Relaxed structures from a DFT study of CH3CN adsorbed on Mo(110)

They can include metastable forms and reference structures, such as a clean host or a free molecule. Learned potentials proposed many of the starting structures, and made any amorphous part.

A slab (C2H3Mo64N), relaxed in rev-vdW-DF2 with the first 32 atoms held:
70
Lattice="10.9074 0 0 -3.6358 10.2836 0 0 0 22.5" pbc="T T F"
Mo 0 0 6
Mo 2.727 0 6
Mo 5.454 0 6
Mo 8.181 0 6
Mo -0.909 2.571 6
Mo 1.818 2.571 6
Mo 4.545 2.571 6
Mo 7.272 2.571 6
Mo -1.818 5.142 6
Mo 0.909 5.142 6
Mo 3.636 5.142 6
Mo 6.363 5.142 6
Mo -2.727 7.713 6
Mo 0 7.713 6
Mo 2.727 7.713 6
Mo 5.454 7.713 6
Mo 0.909 1.285 8.226
Mo 3.636 1.285 8.226
Mo 6.363 1.285 8.226
Mo 9.089 1.285 8.226
Mo 0 3.856 8.226
Mo 2.727 3.856 8.226
Mo 5.454 3.856 8.226
Mo 8.181 3.856 8.226
Mo -0.909 6.427 8.226
Mo 1.818 6.427 8.226
Mo 4.545 6.427 8.226
Mo 7.272 6.427 8.226
Mo -1.818 8.998 8.226
Mo 0.909 8.998 8.226
Mo 3.636 8.998 8.226
Mo 6.363 8.998 8.226
Mo 4.526 2.55 10.438
Mo -2.714 7.737 10.439
Mo 2.727 0 10.467
Mo 5.456 0 10.462
Mo 8.181 0.001 10.454
Mo 10.904 0.005 10.464
Mo -0.909 2.571 10.455
Mo 1.813 2.572 10.463
Mo 7.264 2.575 10.479
Mo 0.908 5.141 10.454
Mo 3.638 5.137 10.479
Mo 6.36 5.144 10.468
Mo 9.083 5.148 10.479
Mo 0.001 7.71 10.462
Mo 2.728 7.712 10.458
Mo 5.459 7.712 10.479
Mo 0.913 1.282 12.595
Mo 3.65 1.302 12.591
Mo 6.371 1.262 12.594
Mo 9.084 1.288 12.615
Mo 5.422 3.837 12.632
Mo -0.003 3.861 12.615
Mo 2.693 3.863 12.6
Mo -0.884 6.427 12.594
Mo 1.818 6.427 12.605
Mo 7.279 6.463 12.632
Mo -1.829 8.979 12.591
Mo 0.901 9.004 12.599
Mo 3.636 8.999 12.605
Mo 6.345 9.027 12.6
Mo 8.257 3.803 12.685
Mo 4.516 6.448 12.672
N 6.924 4.745 13.888
C 5.829 5.516 14.182
C 5.463 5.776 15.624
H 4.566 6.406 15.703
H 5.266 4.82 16.138
H 6.295 6.285 16.138

A slab (C2H3Mo64N), relaxed in rev-vdW-DF2 with the first 32 atoms held:
70
Lattice="10.9074 0 0 -3.6358 10.2836 0 0 0 22.5" pbc="T T F"
Mo 0 0 6
Mo 2.727 0 6
Mo 5.454 0 6
Mo 8.181 0 6
Mo -0.909 2.571 6
Mo 1.818 2.571 6
Mo 4.545 2.571 6
Mo 7.272 2.571 6
Mo -1.818 5.142 6
Mo 0.909 5.142 6
Mo 3.636 5.142 6
Mo 6.363 5.142 6
Mo -2.727 7.713 6
Mo 0 7.713 6
Mo 2.727 7.713 6
Mo 5.454 7.713 6
Mo 0.909 1.285 8.226
Mo 3.636 1.285 8.226
Mo 6.363 1.285 8.226
Mo 9.089 1.285 8.226
Mo 0 3.856 8.226
Mo 2.727 3.856 8.226
Mo 5.454 3.856 8.226
Mo 8.181 3.856 8.226
Mo -0.909 6.427 8.226
Mo 1.818 6.427 8.226
Mo 4.545 6.427 8.226
Mo 7.272 6.427 8.226
Mo -1.818 8.998 8.226
Mo 0.909 8.998 8.226
Mo 3.636 8.998 8.226
Mo 6.363 8.998 8.226
Mo 6.382 5.132 10.447
Mo -0.021 7.727 10.443
Mo 2.723 0.009 10.453
Mo 5.454 0.003 10.477
Mo 10.905 0.002 10.468
Mo 1.824 2.562 10.454
Mo 4.537 2.573 10.48
Mo 7.275 2.562 10.454
Mo 9.996 2.567 10.469
Mo -1.817 5.139 10.451
Mo 0.905 5.124 10.45
Mo 3.627 5.132 10.478
Mo -2.726 7.716 10.452
Mo 2.73 7.717 10.488
Mo 5.459 7.707 10.459
Mo 4.54 10.282 10.468
Mo 6.378 1.231 12.62
Mo 0.946 1.321 12.596
Mo 9.066 1.255 12.596
Mo 3.628 1.356 12.623
Mo 5.571 3.797 12.591
Mo 8.185 3.848 12.617
Mo -0.002 3.861 12.572
Mo -0.913 6.447 12.61
Mo 4.676 6.373 12.645
Mo 7.279 6.425 12.604
Mo 1.67 6.549 12.618
Mo -1.819 9.012 12.609
Mo 6.374 8.992 12.591
Mo 0.819 9.075 12.605
Mo 2.798 3.979 12.727
Mo 3.581 8.894 12.679
N 3.084 5.622 13.924
C 3.217 6.966 14.185
C 3.216 7.495 15.597
H 3.292 8.593 15.615
H 2.287 7.206 16.116
H 4.075 7.081 16.151
